Relaxed structures from a DFT study of AlMe2Cl adsorbed on 4H-SiC(0001), with one OH on each top Si atom

They can include metastable forms and reference structures, such as a clean host or a free molecule. Learned potentials proposed many of the starting structures, and made any amorphous part.

A slab (AlC50ClH30O12Si48), relaxed in r2SCAN+rVV10 with the first 36 atoms held:
142
Lattice="10.6518 0 0 -5.3259 9.2248 0 0 0 32" pbc="T T F"
H 0 0 5
H 5.326 0 5
H 2.663 1.538 5
H 7.989 1.538 5
H 0 3.075 5
H 5.326 3.075 5
H -2.663 4.613 5
H 2.663 4.613 5
H 0 6.15 5
H 5.326 6.15 5
H -2.663 7.688 5
H 2.663 7.688 5
C 0 0 6.098
C 5.326 0 6.098
C 2.663 1.537 6.098
C 7.989 1.537 6.098
C 0 3.075 6.098
C 5.326 3.075 6.098
C -2.663 4.612 6.098
C 2.663 4.612 6.098
C 0 6.15 6.098
C 5.326 6.15 6.098
C -2.663 7.687 6.098
C 2.663 7.687 6.098
Si 3.551 0 6.729
Si 8.877 0 6.729
Si 0.888 1.537 6.729
Si 6.213 1.537 6.729
Si -1.775 3.075 6.729
Si 3.551 3.075 6.729
Si 0.888 4.612 6.729
Si 6.213 4.612 6.729
Si -1.775 6.15 6.729
Si 3.551 6.15 6.729
Si -4.438 7.687 6.729
Si 0.888 7.687 6.729
C 8.877 0.002 8.616
C 0.888 1.536 8.616
C 6.213 1.536 8.616
C -1.776 3.078 8.617
C 3.551 3.075 8.616
C 0.889 4.612 8.616
C 6.213 4.612 8.618
C -1.776 6.151 8.617
C 3.553 6.151 8.618
C -4.438 7.686 8.618
C 0.889 7.687 8.615
C -1.776 9.223 8.618
Si 2.663 1.537 9.244
Si 7.988 1.54 9.245
Si 0 3.073 9.243
Si 5.326 3.073 9.247
Si -2.665 4.616 9.25
Si 2.665 4.613 9.245
Si 0.001 6.149 9.243
Si 5.328 6.149 9.249
Si 2.665 7.69 9.245
Si -5.326 9.223 9.247
Si 0 9.223 9.245
Si -2.664 7.685 9.251
C 2.663 1.539 11.126
C 7.988 1.543 11.126
C 0.001 3.071 11.122
C 5.327 3.071 11.131
C -2.665 4.62 11.137
C 2.666 4.616 11.128
C 0.001 6.148 11.122
C 5.328 6.146 11.136
C -2.666 7.685 11.14
C 2.665 7.693 11.127
C -0.001 9.22 11.127
C 5.326 9.22 11.131
Si 1.777 0.005 11.765
Si 7.1 0.007 11.76
Si 4.438 1.53 11.762
Si 9.762 1.534 11.761
Si 1.775 3.078 11.756
Si 7.104 3.081 11.768
Si -0.883 4.609 11.758
Si 4.442 4.607 11.763
Si 1.775 6.158 11.756
Si 7.097 6.152 11.789
Si -0.887 7.68 11.765
Si 4.439 7.681 11.766
C 7.104 0.017 13.647
C 1.781 3.086 13.645
C -0.875 4.601 13.636
C 1.782 6.168 13.642
C 1.782 0.014 13.654
C 4.442 1.52 13.652
C 9.766 1.528 13.65
C 7.108 3.089 13.658
C 4.447 4.6 13.658
C -3.555 6.158 13.713
C -0.883 7.669 13.654
C 4.443 7.673 13.663
Si 2.666 4.627 14.23
Si 2.676 1.555 14.267
Si 8 1.552 14.269
Si 5.34 3.049 14.261
Si 0.014 3.063 14.259
Si -2.631 4.612 14.285
Si 0.016 6.129 14.262
Si 5.319 6.138 14.287
Si -2.647 7.711 14.281
Si 2.667 7.711 14.261
Si -5.314 9.217 14.253
Si 0.012 9.205 14.264
O 2.785 1.627 15.91
O 8.114 1.598 15.914
O 0.165 2.998 15.9
O 5.466 2.988 15.9
O -2.361 4.628 15.893
O 2.824 4.709 15.88
O 0.146 6.058 15.904
O -2.521 7.787 15.921
O 2.757 7.782 15.905
O 0.13 9.135 15.909
O -5.188 9.15 15.891
O 5.148 6.018 15.995
H 4.273 5.532 16.114
H 1.974 1.941 16.34
H -0.642 5.684 16.331
H 1.95 8.124 16.32
H -0.661 8.775 16.34
H 7.309 1.897 16.363
H 4.681 2.667 16.368
H -0.66 2.795 16.364
H 2.059 5.069 16.359
H -3.27 8.193 16.384
H 4.638 8.963 16.36
H 7.617 4.598 16.607
Al 5.418 6.268 17.952
H 2.834 6.439 18.219
H -3.43 8.185 18.31
H -5.065 8.844 18.438
Cl 6.791 4.638 18.466
H 3.363 4.767 18.463
C 3.637 5.814 18.62
C -4.459 7.947 18.587
H 3.643 5.97 19.704
H -4.426 7.782 19.672

A slab (AlC50ClH30O12Si48), relaxed in r2SCAN+rVV10 with the first 36 atoms held:
142
Lattice="10.6518 0 0 -5.3259 9.2248 0 0 0 32" pbc="T T F"
H 0 0 5
H 5.326 0 5
H 2.663 1.538 5
H 7.989 1.538 5
H 0 3.075 5
H 5.326 3.075 5
H -2.663 4.613 5
H 2.663 4.613 5
H 0 6.15 5
H 5.326 6.15 5
H -2.663 7.688 5
H 2.663 7.688 5
C 0 0 6.098
C 5.326 0 6.098
C 2.663 1.537 6.098
C 7.989 1.537 6.098
C 0 3.075 6.098
C 5.326 3.075 6.098
C -2.663 4.612 6.098
C 2.663 4.612 6.098
C 0 6.15 6.098
C 5.326 6.15 6.098
C -2.663 7.687 6.098
C 2.663 7.687 6.098
Si 3.551 0 6.729
Si 8.877 0 6.729
Si 0.888 1.537 6.729
Si 6.213 1.537 6.729
Si -1.775 3.075 6.729
Si 3.551 3.075 6.729
Si 0.888 4.612 6.729
Si 6.213 4.612 6.729
Si -1.775 6.15 6.729
Si 3.551 6.15 6.729
Si -4.438 7.687 6.729
Si 0.888 7.687 6.729
C 3.55 0.001 8.617
C 8.879 0.001 8.618
C 0.888 1.536 8.618
C 6.215 1.537 8.615
C -1.775 3.077 8.616
C 3.549 3.073 8.618
C 0.887 4.611 8.616
C 6.213 4.612 8.616
C 3.551 6.15 8.617
C -1.776 6.153 8.617
C -4.438 7.686 8.618
C 0.889 7.686 8.615
Si 5.327 -0.001 9.242
Si 7.991 1.54 9.244
Si 0 3.073 9.248
Si 5.326 3.073 9.244
Si -2.663 4.615 9.244
Si 2.662 4.612 9.245
Si 0 6.148 9.244
Si 5.326 6.148 9.247
Si -2.664 7.691 9.25
Si 2.664 7.688 9.245
Si -5.324 9.223 9.249
Si 2.661 1.536 9.252
C 2.66 1.537 11.14
C 7.991 1.543 11.127
C 0 3.07 11.132
C 5.325 3.07 11.124
C -2.663 4.618 11.125
C 2.662 4.614 11.127
C 0.001 6.146 11.124
C 5.327 6.146 11.13
C -2.665 7.695 11.137
C 2.666 7.691 11.127
C -5.323 9.221 11.136
C 0.001 9.222 11.121
Si 1.772 0.003 11.789
Si 7.101 0.007 11.755
Si 4.44 1.531 11.763
Si 9.765 1.53 11.767
Si 1.775 3.08 11.769
Si 7.101 3.083 11.758
Si -0.889 4.609 11.762
Si 4.437 4.604 11.761
Si -3.548 6.156 11.767
Si 1.775 6.154 11.758
Si -0.884 7.684 11.759
Si 4.442 7.682 11.763
C 7.107 0.017 13.641
C 4.446 1.52 13.649
C 7.105 3.093 13.643
C 4.44 4.593 13.649
C 1.782 6.163 13.648
C -0.876 7.676 13.638
C 1.774 0.009 13.713
C 9.769 1.521 13.664
C 1.779 3.089 13.661
C -0.886 4.603 13.65
C -3.545 6.163 13.657
C 4.448 7.675 13.658
Si 2.668 7.705 14.235
Si 2.684 1.563 14.279
Si 7.991 1.561 14.258
Si 0.008 3.067 14.259
Si 5.339 3.055 14.261
Si -2.653 4.628 14.268
Si 2.675 4.63 14.269
Si 0.013 6.137 14.261
Si 5.338 6.121 14.256
Si -2.633 7.685 14.287
Si 0.016 9.205 14.26
Si 5.324 9.21 14.286
O 2.852 1.637 15.912
O 8.075 1.635 15.901
O 0.102 2.999 15.9
O 5.459 2.984 15.905
O -2.54 4.674 15.913
O 2.784 4.708 15.912
O 0.163 6.069 15.902
O 5.464 6.053 15.892
O -2.374 7.705 15.899
O 2.822 7.801 15.887
O 0.148 9.132 15.902
O 5.175 9.085 15.996
H 4.288 8.63 16.128
H 7.265 1.978 16.311
H 4.666 2.622 16.332
H -0.739 2.806 16.34
H 1.977 5.036 16.338
H -0.642 8.765 16.332
H 2.11 1.972 16.437
H 7.302 4.959 16.363
H 4.681 5.736 16.366
H -0.659 5.847 16.364
H 2.054 8.173 16.35
H -3.046 7.585 16.605
Al 0.21 0.061 17.947
H 1.024 2.588 18.128
H 8.322 0.546 18.248
H 2.349 1.449 18.442
Cl -3.954 7.49 18.447
C 1.271 1.601 18.525
H 3.332 8.052 18.49
C 3.725 9.06 18.645
H 1.066 1.653 19.602
H 3.759 9.211 19.73
